Relaxed structures: Fd-3m C(100) on P63mc CdS(10-10)

13 cells of C(100) on 3 of CdS(10-10), with [01-2] along [1-21-3]; the film is strained by +4.5% and −2.2% in the plane and −0.1% along its normal. The learned potential PET-MAD placed the film on the substrate, for up to three pairs of terminations. DFT then relaxed up to 6 Å on each side of the interface, with the rest of the substrate held and the rest of the film rigid, and the same atoms of each slab alone.

The strained slab of Fd-3m C(100) alone (C208H26), relaxed in r2SCAN+rVV10:
234
Lattice="4.1492 6.7608 0 -8.2985 6.7608 0 0 0 28" pbc="T T F"
C 1.869 7.905 6.874
C 0.112 1.984 7.03
C -4.148 3.53 7.04
C 2.037 3.57 7.022
C -5.002 4.624 7.03
C -2.213 5.111 7.028
C -3.069 6.193 7.029
C -0.283 6.686 7.048
C -7.324 7.658 7.023
C -1.141 7.782 7.023
C -5.402 9.25 7.03
C -3.472 10.825 7.035
C -4.33 11.918 7.029
C 1.052 6.996 7.64
C -1.189 1.636 7.684
C 0.764 3.18 7.687
C -2.87 3.936 7.711
C 2.695 4.745 7.705
C -0.942 5.498 7.701
C -4.335 5.801 7.705
C -2.414 7.374 7.701
C -6.054 8.07 7.705
C -0.58 9.044 7.691
C -4.135 9.642 7.705
C -2.162 11.104 7.712
C -3.744 13.164 7.696
C -2.002 2.829 8.544
C -0.081 4.343 8.492
C 1.833 5.862 8.526
C -5.186 6.946 8.512
C -3.286 8.495 8.51
C -1.454 10.002 8.641
C -2.871 12.206 8.642
C -0.458 0.61 8.666
C 0.277 8.086 8.658
C -3.606 4.863 8.774
C -1.679 6.439 8.772
C -6.798 9.006 8.769
C -4.866 10.583 8.773
C -1.035 3.58 9.445
C 0.876 5.105 9.441
C -4.233 7.72 9.441
C -6.116 6.192 9.514
C 2.759 6.635 9.519
C 1.223 8.804 9.512
C -2.359 9.254 9.512
C 0.529 1.443 9.567
C -4.584 4.063 9.564
C -2.639 5.648 9.612
C -0.699 7.234 9.56
C -5.832 9.794 9.609
C -3.888 11.384 9.563
C -0.257 2.52 10.402
C 1.662 4.083 10.421
C -1.833 4.599 10.423
C -5.354 5.127 10.424
C 0.087 6.16 10.399
C -3.444 6.693 10.423
C -6.941 7.2 10.425
C 1.989 7.72 10.406
C -1.53 8.245 10.422
C -5.026 8.749 10.418
C 0.391 9.806 10.425
C -3.12 10.318 10.423
C -4.715 12.397 10.428
C -1.203 1.741 11.307
C 0.712 3.301 11.307
C -2.799 3.821 11.307
C 2.627 4.861 11.307
C -0.884 5.381 11.307
C -4.395 5.901 11.307
C 1.031 6.941 11.307
C -2.48 7.461 11.307
C -5.991 7.981 11.307
C -0.565 9.021 11.307
C -4.076 9.541 11.307
C -2.161 11.102 11.307
C -3.757 13.182 11.307
C -0.405 0.701 12.196
C -2.001 2.781 12.196
C -0.086 4.341 12.196
C -3.597 4.861 12.196
C 1.829 5.901 12.196
C -1.682 6.421 12.196
C -5.193 6.941 12.196
C 0.233 7.981 12.196
C -3.278 8.501 12.196
C -6.789 9.021 12.196
C -1.363 10.062 12.196
C -4.874 10.582 12.196
C -2.959 12.142 12.196
C 0.552 1.481 13.085
C -1.044 3.561 13.085
C -4.554 4.081 13.085
C 0.871 5.121 13.085
C -2.639 5.641 13.085
C -6.15 6.161 13.085
C 2.786 6.681 13.085
C -0.724 7.201 13.085
C -4.235 7.721 13.085
C 1.191 8.761 13.085
C -2.32 9.282 13.085
C -5.831 9.802 13.085
C -3.916 11.362 13.085
C -0.246 2.521 13.974
C 1.669 4.081 13.974
C -1.842 4.601 13.974
C -5.353 5.121 13.974
C 0.073 6.161 13.974
C -3.437 6.681 13.974
C -6.948 7.201 13.974
C 1.988 7.721 13.974
C -1.522 8.241 13.974
C -5.033 8.761 13.974
C 0.393 9.802 13.974
C -3.118 10.322 13.974
C -4.714 12.402 13.974
C -1.203 1.741 14.863
C 0.712 3.301 14.863
C -2.799 3.821 14.863
C 2.627 4.861 14.863
C -0.884 5.381 14.863
C -4.395 5.901 14.863
C 1.031 6.941 14.863
C -2.48 7.461 14.863
C -5.991 7.981 14.863
C -0.565 9.021 14.863
C -4.076 9.541 14.863
C -2.161 11.102 14.863
C -3.757 13.182 14.863
C -0.405 0.701 15.752
C -2.001 2.781 15.752
C -0.086 4.341 15.752
C -3.597 4.861 15.752
C 1.829 5.901 15.752
C -1.682 6.421 15.752
C -5.193 6.941 15.752
C 0.233 7.981 15.752
C -3.278 8.501 15.752
C -6.789 9.021 15.752
C -1.363 10.062 15.752
C -4.874 10.582 15.752
C -2.959 12.142 15.752
C 0.552 1.48 16.637
C -1.043 3.56 16.637
C -4.554 4.08 16.637
C 0.872 5.121 16.637
C -2.639 5.641 16.637
C -6.15 6.161 16.637
C 2.787 6.681 16.637
C -0.724 7.201 16.637
C -4.235 7.721 16.637
C 1.191 8.761 16.637
C -2.32 9.281 16.637
C -5.831 9.801 16.637
C -3.916 11.361 16.637
C -0.245 2.52 17.523
C 1.67 4.08 17.523
C -1.841 4.6 17.523
C -5.352 5.121 17.523
C 0.074 6.161 17.523
C -3.437 6.681 17.523
C -6.948 7.201 17.523
C 1.989 7.721 17.523
C -1.522 8.241 17.523
C -5.032 8.761 17.523
C 0.393 9.801 17.523
C -3.118 10.321 17.523
C -4.713 12.401 17.523
C -1.201 1.739 18.407
C 0.714 3.299 18.407
C -2.797 3.819 18.407
C 2.629 4.859 18.407
C -0.882 5.379 18.407
C -4.393 5.899 18.407
C 1.033 6.939 18.407
C -2.478 7.459 18.407
C -5.988 7.979 18.407
C -0.563 9.02 18.407
C -4.074 9.54 18.407
C -2.159 11.1 18.407
C -3.754 13.18 18.407
C -0.402 0.695 19.303
C -1.998 2.775 19.303
C -0.083 4.335 19.303
C -3.594 4.855 19.303
C 1.832 5.895 19.303
C -1.679 6.415 19.303
C -5.19 6.935 19.303
C 0.236 7.975 19.303
C -3.275 8.495 19.303
C -6.785 9.015 19.303
C -1.359 10.056 19.303
C -4.87 10.576 19.303
C -2.955 12.136 19.303
C 0.464 1.591 20.146
C -1.132 3.671 20.146
C -4.643 4.191 20.146
C 0.783 5.231 20.146
C -2.728 5.751 20.146
C -6.239 6.271 20.146
C 2.698 6.792 20.146
C -0.813 7.312 20.146
C -4.324 7.832 20.146
C 1.102 8.872 20.146
C -2.409 9.392 20.146
C -5.92 9.912 20.146
C -4.005 11.472 20.146
H -0.194 2.333 20.461
H 1.721 3.893 20.461
H -1.79 4.413 20.461
H -5.301 4.933 20.461
H 0.125 5.973 20.461
H -3.386 6.494 20.461
H -6.897 7.013 20.461
H 2.04 7.534 20.461
H -1.471 8.054 20.461
H -4.982 8.574 20.461
H 0.444 9.614 20.461
H -3.067 10.134 20.461
H -4.662 12.214 20.461
H -0.801 3.323 21.121
H -4.312 3.843 21.121
H 1.114 4.883 21.121
H -2.397 5.403 21.121
H -5.908 5.923 21.121
H 3.029 6.443 21.121
H -0.482 6.963 21.121
H -3.993 7.483 21.121
H -7.503 8.003 21.121
H 1.433 8.524 21.121
H -2.078 9.044 21.121
H -5.588 9.564 21.121
H -3.673 11.124 21.121
